Relaxed structures: amorphous SiO2/HfO2 with an oxide layer of 50% Bi and 50% Na

Each slab has the added oxide between SiO2 below and HfO2 above. Learned potentials melted, quenched and relaxed it. DFT then relaxed only its middle, for up to 12 steps.

A slab (Bi4Hf24Na4O104Si24), relaxed in r2SCAN:
160
Lattice="10.5 0 0 0 10.5 0 0 0 29" pbc="T T F"
O 5.884 4.93 5.191
O 6.747 2.186 5.277
O 7.482 9.965 5.343
O 4.007 6.961 5.476
O 6.456 7.503 5.489
O 4.28 2.982 5.64
O 2.08 8.963 5.684
O 2.395 1.121 5.759
Si 5.82 3.424 5.847
O 1.711 3.65 5.843
O 1.597 6.34 5.813
Si 5.43 6.338 5.919
Si 7.099 0.85 6.144
Si 2.645 7.499 6.165
O 8.898 7.745 6.202
Si 7.484 8.54 6.155
Si 2.865 2.581 6.28
O 9.919 5.189 6.263
Si 1.023 4.974 6.454
Si 1.762 10.338 6.514
O 0.201 0.15 6.843
O 5.765 0.5 7.043
Si 9.241 6.435 7.092
O 8.332 1.097 7.163
O 6.34 3.605 7.388
O 5.428 6.012 7.534
O 7.07 8.876 7.703
O 7.943 5.783 7.783
O 2.886 7.628 7.77
O 3.097 2.569 7.879
Si 9.657 0.679 7.974
O 2.472 10.2 7.958
O 1.308 4.886 8.056
Si 6.574 5.019 8.17
O 10.321 6.966 8.213
Si 6.027 9.979 8.294
Si 3.154 8.936 8.691
O 10.076 2.051 8.768
O 4.735 9.194 8.822
Si 0.504 5.773 9.13
O 9.424 10.026 9.107
O 6.663 0.294 9.492
Si 3.047 2.841 9.457
O 9.924 4.626 9.566
O 3.82 4.217 9.73
O 6.535 4.84 9.753
Si 10.476 3.124 9.966
O 1.57 2.942 10.08
O 3.777 1.577 10.219
O 2.517 8.772 10.154
O 1.493 6.228 10.282
Si 9.512 9.821 10.72
O 7.174 2.471 10.822
Bi 3.484 5.925 10.812
Si 6.93 0.881 10.951
Si 6.823 4.02 11.116
O 0.511 10.35 11.139
O 9.435 8.271 11.228
O 8.309 0.164 11.449
O 9.996 3.146 11.534
Si 1.819 9.437 11.47
Si 4.028 1.06 11.739
O 5.603 0.586 11.861
O 7.972 4.754 11.944
O 5.498 4.122 12.005
O 3.006 10.34 12.129
O 10.267 5.882 12.268
O 1.277 8.188 12.373
Si 9.49 4.434 12.461
Si 10.223 7.504 12.466
O 3.151 4.894 12.625
O 3.783 2.258 12.79
Si 4.279 3.794 13.023
O 9.646 7.819 13.917
O 9.418 3.992 13.99
O 4.879 3.893 14.525
Bi 1.848 6.848 14.968
O 1.932 3.899 15.179
Na 7.25 4.358 15.166
Na 9.042 0.769 15.798
O 0.211 5.885 15.933
Bi 10.426 3.838 15.955
Hf 9.356 7.66 15.99
Na 5.639 1.308 16.137
Hf 3.608 4.008 16.081
O 3.365 6.083 16.246
O 0.971 8.297 16.184
O 8.035 6.205 16.347
O 8.226 9.282 16.319
O 7.635 2.435 16.365
O 3.56 2.164 16.834
Na 2.22 9.505 17.851
O 9.016 0.745 18.137
O 9 4.213 18.114
O 9.345 7.711 18.084
O 6.416 0.611 18.18
O 1.235 0.931 18.216
O 1.138 4.109 18.163
O 3.634 4.328 18.231
O 6.415 4.311 18.166
Hf 7.774 2.482 18.319
O 6.63 7.756 18.313
Hf 7.85 9.525 18.303
Hf 7.793 5.937 18.367
Bi 2.404 6.113 18.422
Hf 2.42 2.477 18.55
O 4.17 9.443 19.244
Hf 10.39 0.727 19.707
O 4.001 2.251 19.744
Hf 5.185 4.253 19.721
O 4.059 6.242 19.726
Hf 5.217 0.614 19.787
Hf 10.283 4.214 19.78
Hf 5.302 7.844 19.799
O 9.244 2.465 19.925
O 9.156 5.979 19.945
Hf 10.259 7.822 19.904
O 9.118 9.482 19.947
O 6.482 2.513 20.138
O 1.151 9.321 20.137
O 6.487 5.906 20.216
O 1.174 5.966 20.24
O 1.252 2.522 20.285
O 6.532 9.51 20.294
O 0.082 0.721 21.893
O 5.333 0.719 21.895
O 0.078 4.209 21.903
O 5.329 4.208 21.897
O 0.08 7.707 21.893
O 5.331 7.709 21.89
O 2.606 0.712 22.084
O 7.856 0.715 22.091
O 2.603 4.208 22.097
O 7.854 4.212 22.1
O 2.602 7.705 22.081
O 7.854 7.713 22.088
Hf 1.487 2.459 22.383
Hf 6.738 2.463 22.385
Hf 1.486 5.956 22.382
Hf 6.739 5.961 22.38
Hf 1.491 9.459 22.37
Hf 6.741 9.463 22.378
Hf 4.072 0.708 23.474
Hf 9.326 0.713 23.478
Hf 4.074 4.207 23.48
Hf 9.322 4.211 23.486
Hf 4.071 7.706 23.47
Hf 9.322 7.712 23.475
O 5.362 5.96 23.846
O 0.114 9.463 23.837
O 5.362 9.46 23.842
O 0.114 2.458 23.857
O 2.923 2.454 23.909
O 5.362 2.461 23.854
O 8.175 2.461 23.914
O 0.113 5.963 23.854
O 2.924 5.961 23.906
O 8.173 5.967 23.908
O 2.924 9.456 23.895
O 8.175 9.462 23.906

A slab (Bi4Hf24Na4O104Si24), relaxed in r2SCAN:
160
Lattice="10.5 0 0 0 10.5 0 0 0 29" pbc="T T F"
O 0.84 8.941 5.274
O 9.098 7.178 5.516
O 3.725 9.862 5.537
O 5.346 7.885 5.593
O 6.382 10.398 5.728
O 1.665 0.791 5.841
O 8.989 4.465 5.779
O 8.192 1.866 5.934
O 2.261 3.598 6.005
O 4.191 5.452 5.969
O 6.791 5.821 5.994
Si 2.143 9.735 5.978
Si 9.937 8.491 6.053
O 8.937 9.77 6.143
Si 5.168 9.394 6.161
Si 8.383 5.905 6.263
Si 7.77 0.373 6.442
Si 5.375 6.476 6.392
Si 1.586 2.216 6.603
Si 9.028 3.075 6.63
O 0.037 2.566 6.809
Si 2.922 4.879 6.797
O 1.899 6.135 7.036
O 2.336 8.826 7.339
O 10.449 7.977 7.508
Si 1.474 7.513 7.816
O 5.347 9.317 7.789
O 8.534 5.994 7.888
O 7.542 0.557 8.037
O 2.355 1.893 7.989
O 5.153 6.781 7.989
O 8.458 3.424 8.128
O 3.437 4.273 8.228
Si 5.214 8.133 8.904
Si 2.932 2.97 9.043
Si 8.52 4.809 8.999
O 1.594 7.307 9.406
Si 7.241 10.255 9.479
O 6.673 8.666 9.617
O 4.241 2.26 9.691
O 9.905 4.942 9.853
O 4.021 8.19 9.904
O 7.276 4.835 9.959
O 6.208 0.742 10.245
O 1.928 3.245 10.258
O 8.593 10.411 10.335
Na 8.063 2.404 10.509
O 0.396 9.371 10.532
Na 5.337 4.455 10.746
Si 1.132 7.971 10.823
Si 4.816 1.282 10.869
O 0.03 1.563 10.909
Si 9.972 0.037 11.239
O 3.902 10.485 11.237
Si 10.08 5.332 11.419
Si 3.868 8.859 11.387
Si 1.037 2.707 11.549
Na 7.436 7.214 11.547
O 0.243 6.824 11.553
O 2.398 8.32 11.805
O 5.067 2.336 12.051
O 0.466 4.157 12.084
O 5.061 8.178 12.203
O 8.712 5.463 12.279
O 8.415 2.811 12.594
O 1.845 2.081 12.766
O 9.793 10.243 12.771
O 6.311 4.41 13.039
Si 7.984 4.203 13.158
Si 5.332 3.155 13.473
O 5.839 10.169 13.521
O 7.345 7.99 13.64
Si 5.856 8.504 13.663
O 3.941 3.604 14.116
O 6.201 2.187 14.416
Si 6.342 0.602 14.745
O 8.49 4.497 14.684
Bi 2.278 2.383 14.848
O 4.853 7.938 14.804
Bi 9.485 9.549 14.8
Bi 10.271 5.677 14.955
O 7.884 0.378 15.182
Na 9.007 2.342 15.3
O 0.902 3.935 15.514
Bi 3.072 8.94 15.523
O 0.352 0.536 15.575
O 1.355 7.578 15.713
O 5.304 0.292 15.932
O 9.9 5.802 17.046
O 4.153 8.642 17.299
O 9.754 9.221 17.339
O 1.891 2.241 17.484
O 9.863 2.339 17.471
O 4.623 2.418 17.548
O 4.6 5.71 17.54
O 7.131 2.356 17.557
O 7.08 5.783 17.576
O 1.8 9.396 17.572
Hf 0.487 0.55 17.68
O 1.808 5.736 17.715
Hf 0.678 7.552 17.71
O 6.852 9.245 17.678
Hf 5.894 0.701 17.803
Hf 0.664 3.983 17.782
Hf 5.767 7.434 17.922
Hf 5.785 4.058 17.992
Hf 8.524 2.299 19.04
Hf 8.478 5.802 19.021
Hf 8.433 9.249 18.985
O 4.379 0.403 19.08
Hf 3.219 2.234 19.054
Hf 3.259 5.76 19.097
O 9.632 7.461 19.117
Hf 3.178 9.235 19.087
O 9.595 0.489 19.17
O 9.659 4.145 19.163
O 4.393 4.027 19.444
O 4.444 7.498 19.445
O 1.86 0.547 19.496
O 7.143 0.577 19.5
O 1.867 3.915 19.485
O 7.128 4.028 19.532
O 7.124 7.487 19.522
O 1.861 7.574 19.461
O 3.022 2.263 21.184
O 8.27 2.275 21.176
O 3.023 5.769 21.183
O 8.273 5.761 21.176
O 3.02 9.266 21.184
O 8.268 9.262 21.175
O 0.496 2.268 21.37
O 5.744 2.268 21.37
O 0.499 5.769 21.375
O 5.747 5.766 21.368
O 0.493 9.268 21.37
O 5.742 9.268 21.371
Hf 1.613 0.517 21.666
Hf 6.859 0.517 21.659
Hf 1.616 4.017 21.666
Hf 6.867 4.017 21.661
Hf 1.615 7.518 21.668
Hf 6.862 7.517 21.658
Hf 4.281 2.265 22.766
Hf 9.528 2.267 22.76
Hf 4.284 5.765 22.764
Hf 9.528 5.765 22.762
Hf 4.278 9.265 22.767
Hf 9.526 9.265 22.759
O 2.987 0.516 23.138
O 8.236 0.518 23.124
O 2.992 4.019 23.136
O 8.239 4.019 23.137
O 2.99 7.518 23.14
O 8.238 7.514 23.128
O 0.177 0.517 23.188
O 5.429 0.517 23.191
O 0.181 4.015 23.19
O 5.434 4.016 23.189
O 0.178 7.518 23.191
O 5.432 7.515 23.187

A slab (Bi4Hf24Na4O104Si24), relaxed in r2SCAN:
160
Lattice="10.5 0 0 0 10.5 0 0 0 29" pbc="T T F"
O 9.739 0.756 5.206
O 1.187 9.284 5.336
O 9.006 8.667 5.534
O 8.738 3.546 5.633
O 8.251 6.157 5.617
Si 10.173 9.781 5.792
O 3.973 8.956 5.935
O 2.245 6.961 5.993
O 6.047 0.08 6.051
Si 9.345 2.083 6.117
O 5.645 2.652 6.142
O 3.972 4.904 6.142
O 6.487 8.022 6.204
Si 2.411 8.58 6.207
Si 8.047 7.609 6.331
Si 8.325 4.835 6.554
Si 5.438 9.182 6.61
O 3.032 2.526 6.66
O 0.265 2.458 6.783
Si 4.377 3.445 6.774
Si 6.451 1.424 6.855
Si 2.793 5.747 6.921
O 8.058 1.578 6.977
Si 1.647 2.975 7.415
O 1.712 4.614 7.393
O 6.914 4.845 7.401
O 10.213 9.863 7.413
O 9.506 5.06 7.667
O 2.159 9.079 7.743
O 8.411 7.379 7.94
O 3.34 6.514 8.234
O 4.755 3.789 8.334
O 0.404 7.352 8.336
O 5.422 9.258 8.254
O 5.941 1.275 8.387
Si 0.667 8.96 8.357
Si 9.608 6.411 8.565
O 1.731 2.239 8.844
Si 6.05 4.673 8.782
Si 5.941 10.425 9.291
Na 8.647 1.42 9.511
O 5.523 6.037 9.474
Si 3.97 6.498 9.722
O 7.425 10.013 9.705
O 0.214 9.362 9.829
O 6.987 3.951 9.948
O 9.392 6.182 10.104
Si 1.536 2.019 10.421
O 4.105 7.931 10.468
O 5.149 0.357 10.614
O 3.093 5.478 10.617
O 2.746 1.085 10.825
O 0.2 1.186 10.797
O 1.405 3.494 10.995
Bi 7.712 8.289 11.103
Si 0.134 10.102 11.281
O 8.02 2.119 11.591
Si 7.428 3.686 11.593
Si 4.016 0.703 11.722
Si 2.079 4.785 11.673
Si 9.662 5.855 11.701
O 9.024 10.108 11.803
O 8.854 4.489 11.882
O 0.775 5.724 11.989
Si 4.269 8.282 12.07
O 1.095 9.388 12.255
O 9.092 7.15 12.45
O 5.918 8.3 12.426
O 3.82 9.788 12.462
Si 8.338 0.928 12.701
O 6.344 4.006 12.675
O 4.213 1.932 12.763
O 3.419 7.248 12.918
O 2.865 4.26 12.98
O 6.908 0.413 13.178
O 1.764 1.841 13.646
Si 3.06 2.752 13.677
O 9.425 1.308 13.821
Bi 1.446 7.851 13.911
Na 4.965 5.644 13.97
Na 5.859 2.205 14.325
Hf 6.377 9.255 14.387
O 8.295 9.261 14.813
O 1.484 9.775 14.851
Hf 0.5 1.081 15.105
O 3.653 3.087 15.144
O 5.938 7.496 15.124
O 4.896 10.293 15.17
O 2.924 7.711 15.536
O 0.698 2.981 15.864
Bi 9.853 4.703 15.893
O 0.586 6.423 16.05
Hf 3.225 9.694 16.113
Bi 9.309 8.721 16.542
O 2.351 0.936 16.66
O 10.163 0.213 16.831
Hf 2.597 2.938 16.956
Hf 5.93 7.223 17.112
O 7.307 5.808 17.195
O 4.298 5.951 17.22
Hf 2.283 6.845 17.274
O 7.374 8.916 17.436
O 4.379 8.861 17.513
O 1.561 8.805 17.622
O 1.824 4.746 17.687
O 9.549 4.335 17.854
O 4.091 3.237 18.191
O 1.166 2.061 18.704
Hf 0.863 10.452 18.712
Hf 4.199 5.059 19.114
Hf 7.964 5.374 19.064
O 3.123 6.973 19.198
O 8.65 7.169 19.246
O 5.921 7.466 19.192
Hf 0.718 3.883 19.374
Hf 4.214 8.674 19.541
Hf 7.681 8.859 19.503
O 9.573 9.927 19.58
Na 4.576 1.716 19.844
O 6.077 4.809 19.826
O 2.616 10.063 19.812
O 5.923 9.935 19.963
O 2.487 4.538 20.068
O 9.536 4.653 20.112
O 0.745 3.368 21.63
O 4.27 3.369 21.633
O 7.758 3.366 21.636
O 0.76 8.619 21.628
O 4.28 8.62 21.626
O 7.77 8.617 21.631
O 0.761 0.646 21.821
O 4.266 0.648 21.819
O 7.764 0.648 21.828
O 0.762 5.894 21.828
O 4.268 5.895 21.829
O 7.764 5.897 21.834
Hf 2.513 4.788 22.113
Hf 6.016 4.782 22.122
Hf 9.51 4.782 22.119
Hf 2.514 10.037 22.106
Hf 6.016 10.033 22.109
Hf 9.512 10.032 22.112
Hf 0.757 2.12 23.213
Hf 4.262 2.118 23.214
Hf 7.76 2.119 23.221
Hf 0.766 7.371 23.214
Hf 4.271 7.373 23.213
Hf 7.769 7.373 23.22
O 2.511 0.978 23.631
O 6.008 0.973 23.637
O 9.513 0.973 23.639
O 2.505 3.418 23.58
O 6.01 3.416 23.598
O 9.504 3.416 23.597
O 2.517 6.231 23.637
O 6.015 6.228 23.645
O 9.519 6.226 23.643
O 2.521 8.671 23.577
O 6.021 8.67 23.589
O 9.517 8.669 23.591

A slab (Bi4Hf24Na4O104Si24), relaxed in r2SCAN:
160
Lattice="10.5 0 0 0 10.5 0 0 0 29" pbc="T T F"
O 0.157 7.94 5.332
O 8.508 2.124 5.364
O 2.84 7.321 5.414
O 8 7.351 5.375
O 0.565 1.267 5.519
O 2.162 9.77 5.528
O 5.884 2.443 5.604
O 5.411 6.386 5.579
O 3.276 1.653 5.735
O 7.429 4.682 5.732
O 9.048 9.944 5.73
Si 1.643 8.293 5.911
Si 9.534 1 5.997
Si 7.337 3.072 6.037
Si 9.2 8.319 5.981
Si 1.981 0.748 6.144
Si 6.974 6.236 6.051
Si 3.934 6.487 6.273
O 3.195 5.057 6.498
Si 4.66 1.943 6.553
O 4.979 0.571 7.369
O 1.437 8.235 7.508
O 9.583 1.3 7.6
O 7.467 2.858 7.645
O 4.41 3.12 7.643
O 9.196 7.953 7.584
O 7.012 6.582 7.652
O 4.149 7.168 7.715
O 1.915 0.639 7.789
Si 3.121 4.091 7.786
O 1.792 3.168 7.918
O 7.395 0.229 8.216
Si 8.22 1.629 8.404
Si 5.835 0.018 8.622
Si 8.152 7.243 8.612
Si 1.863 1.843 8.881
O 5.537 8.971 8.869
Si 4.41 7.858 9.145
Si 1.508 8.194 9.114
O 3.321 4.624 9.335
O 3.015 8.652 9.541
O 8.54 6.057 9.622
O 8.167 8.566 9.666
O 0.349 9.148 9.71
O 3.138 2.006 9.817
O 0.636 1.512 9.852
O 8.601 2.092 9.886
O 5.672 0.886 9.967
O 1.248 6.818 9.994
O 4.858 6.913 10.35
Si 3.461 3.464 10.505
Si 9.451 9.06 10.513
Si 9.835 1.582 10.804
O 4.939 3.236 11.074
O 9.379 0.014 11.219
Si 8.29 6.306 11.225
Si 5.586 1.726 11.393
O 9.627 7.5 11.438
Si 0.721 6.822 11.548
O 2.328 3.634 11.645
O 7.085 7.254 11.653
Na 3.385 9.547 11.672
O 10.27 2.673 11.923
O 8.287 4.881 11.892
Si 5.463 7.008 11.919
O 0.511 5.343 12.111
O 6.938 1.987 12.176
O 4.545 0.863 12.285
Si 0.904 3.758 12.434
O 1.445 7.919 12.461
O 5.343 5.577 12.655
O 4.868 8.242 12.69
Na 6.368 10.018 13.209
Bi 6.852 4.198 13.29
O 1.969 10.332 13.274
Si 1.114 9.018 13.727
O 10.035 9.312 13.826
O 1.126 3.462 13.983
Bi 3.297 1.271 14.099
O 7.975 5.568 14.514
Na 4.168 7.782 14.89
O 4.518 10.371 15.05
O 1.717 8.406 15.077
O 7.473 0.056 15.196
O 0.703 5.636 15.73
Bi 9.371 9.923 15.836
Hf 0.96 3.678 16.021
Hf 9.085 5.728 16.027
O 2.479 2.135 16.192
O 6.166 8.2 16.218
O 9.637 7.785 16.282
O 9.556 3.745 16.414
Hf 5.913 10.186 16.404
Hf 1.211 7.366 16.778
O 3.139 6.898 16.909
O 7.88 6.041 17.592
O 5.131 1.179 17.688
O 7.934 9.662 17.709
O 1.848 3.865 17.865
O 4.881 3.851 17.926
Hf 3.438 2.486 17.964
Hf 6.932 7.799 18.001
O 1.807 8.85 18.103
Na 6.922 2.639 18.229
O 5.15 9.191 18.238
O 0.561 6.24 18.488
Hf 3.671 7.721 18.616
O 5.472 6.663 18.807
O 10.261 0.666 19
O 3.05 0.976 19.296
Hf 4.941 0.119 19.618
Hf 1.581 4.909 19.554
Hf 4.979 4.886 19.596
Hf 1.334 10.113 19.587
Hf 8.54 10.201 19.623
Bi 8.762 5.445 19.703
O 6.847 0.822 19.774
O 3.202 6.159 19.76
O 3.344 3.599 20.048
O 6.904 4.164 19.987
O 7.228 8.556 19.981
O 10.304 3.979 20.086
O 10.275 8.923 20.18
O 3.403 9.071 20.17
O 1.597 4.881 21.76
O 5.094 4.888 21.758
O 8.595 4.882 21.756
O 1.598 10.129 21.759
O 5.095 10.136 21.756
O 8.592 10.132 21.757
O 8.595 7.604 21.947
O 1.595 2.352 21.952
O 5.094 2.36 21.95
O 8.596 2.355 21.952
O 1.595 7.602 21.953
O 5.095 7.609 21.957
Hf 3.344 3.472 22.241
Hf 6.845 3.473 22.239
Hf 10.346 3.469 22.242
Hf 3.343 8.721 22.244
Hf 6.846 8.723 22.24
Hf 10.345 8.718 22.239
Hf 1.594 0.882 23.344
Hf 5.094 0.886 23.34
Hf 8.593 0.884 23.342
Hf 1.594 6.132 23.345
Hf 5.094 6.136 23.345
Hf 8.594 6.135 23.339
O 3.346 4.84 23.716
O 6.845 4.841 23.713
O 10.345 4.839 23.713
O 3.346 10.09 23.717
O 6.845 10.091 23.715
O 10.343 10.088 23.71
O 3.344 2.032 23.768
O 6.843 2.033 23.765
O 10.344 2.03 23.771
O 3.342 7.282 23.772
O 6.848 7.283 23.767
O 10.342 7.281 23.768

A slab (Bi4Hf24Na4O104Si24), relaxed in r2SCAN:
160
Lattice="10.5 0 0 0 10.5 0 0 0 29" pbc="T T F"
O 2.934 7.616 5.115
O 2.021 5.082 5.268
O 2.283 10.496 5.483
O 10.009 3.853 5.634
O 4.697 5.555 5.673
Si 3.159 6.142 5.799
O 1.854 2.555 5.888
O 7.084 4.106 5.889
Si 2.674 8.983 5.997
Si 1.091 3.98 6.067
O 6.705 0.15 6.247
O 9.384 10.019 6.444
Si 2.622 1.268 6.467
O 4.266 1.364 6.454
Si 8.585 3.684 6.48
Si 6.032 5.204 6.563
O 4.204 9.258 6.574
O 8.49 2.088 6.824
O 6.965 6.523 6.816
O 1.292 8.655 6.828
Si 5.177 0.056 6.854
Si 8.154 0.487 6.975
O 9.471 7.399 7.047
Si 10.236 8.835 7.239
O 2.877 6.383 7.386
O 1.141 4.42 7.633
O 8.774 4.814 7.66
Si 8.352 6.4 7.679
O 2.164 1.002 8.026
O 5.543 4.683 8.037
Si 2.068 5.465 8.449
O 5.476 10.496 8.417
O 8.065 0.122 8.553
O 10.206 9.215 8.82
O 8.094 6.745 9.216
O 3.218 4.657 9.278
Si 4.774 5.116 9.379
Na 3.063 8.391 9.361
O 1.259 6.446 9.472
Si 2.392 1.186 9.642
Si 9.065 10.014 9.639
O 4.785 6.735 9.773
O 3.979 1.476 9.902
Si 5.085 0.24 10.028
O 1.438 2.433 10.107
O 1.95 10.322 10.331
O 9.743 0.645 10.505
O 8.255 8.999 10.596
O 5.62 4.771 10.742
Si 8.268 7.41 10.681
O 4.476 9.441 10.709
O 6.391 0.716 10.908
O 0.229 4.618 11.001
Si 0.645 6.183 10.998
O 9.717 6.921 11.246
Si 5.467 6.372 11.275
Si 0.862 3.171 11.414
O 6.976 6.909 11.514
Na 8.097 4.303 11.63
Si 9.907 0.815 12.112
O 1.772 6.615 12.059
O 10.09 2.468 12.159
Bi 2.684 9.798 12.343
O 4.404 6.621 12.439
Si 6.87 0.9 12.457
O 2.011 3.369 12.459
O 6.952 2.555 12.611
O 8.446 0.511 12.736
O 0.558 0.044 12.858
O 4.53 3.594 12.92
O 3.656 0.963 12.958
Si 2.955 6.567 13.257
Si 6 3.505 13.562
Si 3.087 3.605 13.62
O 6.771 4.915 13.579
O 6.14 0.204 13.69
O 2.808 5.167 14.033
O 2.865 7.772 14.271
O 7.445 7.738 14.449
Na 8.561 2.39 14.463
Hf 4.404 0.81 14.865
O 2.878 2.693 14.92
O 5.871 2.749 14.967
Na 0.447 10.275 15.188
O 2.709 10.337 15.329
Bi 6.441 6.181 15.379
Hf 7.295 9.39 15.571
O 5.133 9.501 15.656
O 10.402 1.958 15.807
O 7.861 0.844 15.988
Bi 1.184 3.593 16.188
O 9.278 8.98 16.207
O 7.599 4.649 16.393
Bi 3.314 8.619 16.399
O 4.516 4.657 16.69
O 4.711 1.538 16.804
Hf 5.872 3.253 17.06
Hf 9.065 1.585 17.343
O 6.987 8.551 17.314
O 2.092 2.899 17.914
O 10.043 3.424 17.933
O 2.236 6.233 17.866
O 7.543 2.652 18.089
Hf 8.894 8.638 18.096
O 2.181 10.293 18.156
O 9.622 0.041 18.437
Hf 3.495 1.33 18.387
O 4.866 7.138 18.355
Hf 8.446 4.662 18.455
Hf 4.026 5.344 18.492
O 8.38 6.677 18.546
O 6.348 4.996 18.733
O 4.755 3.132 18.955
O 0.194 8.353 19.229
Hf 6.486 7.125 19.46
Hf 1.407 6.759 19.6
O 4.695 0.509 19.701
Hf 0.923 3.319 19.674
Hf 0.828 10.333 19.725
O 7.449 8.983 19.807
O 2.564 4.809 19.908
O 10.359 5.081 19.893
O 2.241 1.567 20.019
O 2.938 8.003 20.054
O 10.256 1.626 20.233
O 7.996 4.055 20.294
Hf 6.026 3.589 20.599
O 5.04 5.472 20.798
Hf 6.077 10.2 20.897
O 6.903 1.69 21.063
O 7.563 6.657 21.238
O 5.55 8.166 21.494
O 2.022 9.974 21.492
O 1.658 3.33 21.617
O 1.876 6.59 21.632
O 10.033 9.949 21.616
Hf 3.234 1.338 21.754
Hf 8.839 1.195 21.906
O 4.282 3.156 21.907
Hf 3.176 4.951 21.932
Hf 8.873 5.018 21.872
O 9.919 6.808 21.87
Hf 3.465 8.375 21.941
O 9.528 3.114 22.111
O 4.461 10.299 22.179
Hf 8.535 8.317 22.277
O 7.532 10.111 22.275
O 6.963 4.53 22.651
Hf 6.09 6.394 22.73
O 4.095 6.541 22.992
Hf 0.841 10.047 23.205
Hf 0.665 3.163 23.311
Hf 0.779 6.701 23.331
O 2.053 1.379 23.417
O 10.049 1.197 23.599
O 2.045 4.805 23.64
O 2.134 8.426 23.571
O 10.069 4.988 23.652
O 7.365 7.521 23.682
O 10.107 8.458 23.756

A slab (Bi4Hf24Na4O104Si24), relaxed in r2SCAN:
160
Lattice="10.5 0 0 0 10.5 0 0 0 29" pbc="T T F"
O 0.076 7.246 5.148
O 2.615 6.814 5.324
O 3.907 4.44 5.729
O 7.717 6.801 5.677
O 5.443 2.107 5.815
O 1.752 9.341 5.79
O 6.523 4.466 5.866
Si 1.427 7.761 5.9
O 3.986 0.092 5.974
O 5.176 6.732 5.966
Si 9.23 7.217 6.077
Si 3.738 6.014 6.157
O 6.92 10.473 6.16
Si 5.208 3.607 6.292
O 9.103 8.836 6.263
Si 6.545 5.991 6.433
Si 5.449 0.635 6.494
Si 2.524 10.424 6.722
O 1.488 1.186 6.948
Si 8.323 10.082 6.931
O 9.348 0.839 7.133
O 9.539 5.99 7.121
O 10.342 3.313 7.162
O 1.266 7.563 7.516
Si 0.108 1.765 7.642
O 3.376 6.123 7.742
O 5.057 3.62 7.908
Si 10.142 4.735 7.942
O 5.37 0.556 8.114
O 6.45 5.825 8.084
O 2.964 9.984 8.241
O 7.96 9.428 8.357
Si 2.001 6.512 8.513
O 1.083 5.178 8.553
Si 5.653 4.68 8.971
Si 4.172 0.146 9.119
O 0.658 2.067 9.146
O 9.208 4.46 9.216
O 10.48 10.001 9.195
O 3.482 1.522 9.651
Si 9.046 9.709 9.668
O 6.784 3.684 9.768
Na 6.615 7.748 9.779
O 2.204 7.166 9.942
Si 1.982 2.032 10.041
O 4.821 5.375 10.131
Si 8.085 4.455 10.309
O 4.654 9.692 10.336
O 2.223 3.57 10.512
O 8.884 8.28 10.554
O 8.402 0.301 10.802
O 7.542 5.942 10.828
O 1.618 1.132 11.34
Si 1.994 7.21 11.516
O 8.669 4.136 11.833
Si 4.486 9.124 11.873
Na 5.792 2.1 11.983
Si 2.449 4.087 12.006
O 0.63 7.886 11.986
Si 9.537 8.096 12.025
O 2.121 5.695 12.13
O 3.195 8.132 12.091
O 5.774 8.275 12.238
Si 8.639 0.425 12.429
Si 8.015 5.574 12.382
O 3.932 3.81 12.586
Bi 4.908 5.892 12.553
Si 0.994 1.633 12.717
O 9.915 1.404 12.83
O 8.97 6.79 12.837
O 4.165 10.433 12.823
O 1.361 3.24 12.934
O 9.145 9.4 12.911
O 7.352 0.846 13.266
O 6.806 5.29 13.375
O 1.809 0.843 13.866
Na 7.105 8.876 13.988
Si 3.306 0.279 14.156
O 4.112 5.782 14.672
Na 3.644 3.571 14.847
O 4.077 1.365 15.118
O 3.073 9.601 15.255
Bi 0.044 3.644 15.422
O 10.308 5.662 15.793
O 5.984 9.81 15.776
O 7.863 7.848 15.986
Bi 6.629 1.215 16.089
Bi 3.477 7.043 16.125
O 1.949 3.239 16.393
Hf 3.426 0.277 16.883
O 9.164 3.105 16.902
Hf 9.321 6.902 16.961
O 5.282 6.883 17.344
Hf 6.592 8.585 17.321
O 7.584 0.116 17.716
O 1.657 0.394 17.729
O 4.952 1.478 17.665
O 2.942 5.7 17.723
O 4.434 9.388 17.87
O 8.266 5.557 18.018
Hf 2.506 3.782 18.204
O 0.366 7.349 18.17
O 8.215 8.116 18.52
O 0.66 4.432 18.607
Hf 9.091 3.75 18.719
O 4.643 3.945 18.675
O 7.271 2.596 19.241
Hf 4.557 5.975 19.223
O 9.926 2.055 19.378
O 2.876 2.179 19.421
Hf 8.122 0.769 19.548
Hf 5.018 2.191 19.517
Hf 1.149 6.24 19.549
Hf 1.091 0.806 19.573
O 3.1 7.498 19.602
O 5.919 7.747 19.623
Hf 7.782 6.616 19.741
Hf 4.324 8.996 19.798
O 6.129 0.17 20.116
O 2.792 5.05 20.145
O 6.329 5.278 20.143
O 9.867 10.251 20.145
O 9.634 5.498 20.179
O 2.763 10.221 20.223
O 1.043 1.255 21.796
O 4.534 1.255 21.796
O 8.04 1.25 21.794
O 1.047 6.502 21.777
O 4.53 6.503 21.778
O 8.04 6.497 21.775
O 1.042 3.973 21.989
O 4.542 3.974 21.989
O 8.041 3.968 21.98
O 1.044 9.227 21.979
O 4.54 9.227 21.979
O 8.042 9.223 21.973
Hf 2.791 5.09 22.268
Hf 6.292 5.085 22.263
Hf 9.792 5.084 22.263
Hf 2.792 10.346 22.276
Hf 6.292 10.341 22.271
Hf 9.793 10.34 22.272
Hf 1.042 2.503 23.383
Hf 4.541 2.504 23.383
Hf 8.042 2.501 23.379
Hf 8.042 7.749 23.359
Hf 1.044 7.75 23.364
Hf 4.54 7.752 23.364
O 6.292 1.205 23.749
O 2.79 6.458 23.742
O 6.29 6.456 23.729
O 9.793 6.453 23.731
O 2.791 1.208 23.759
O 9.791 1.203 23.751
O 6.295 3.65 23.802
O 9.788 3.648 23.801
O 2.792 3.652 23.802
O 2.792 8.9 23.796
O 6.294 8.896 23.791
O 9.79 8.893 23.789
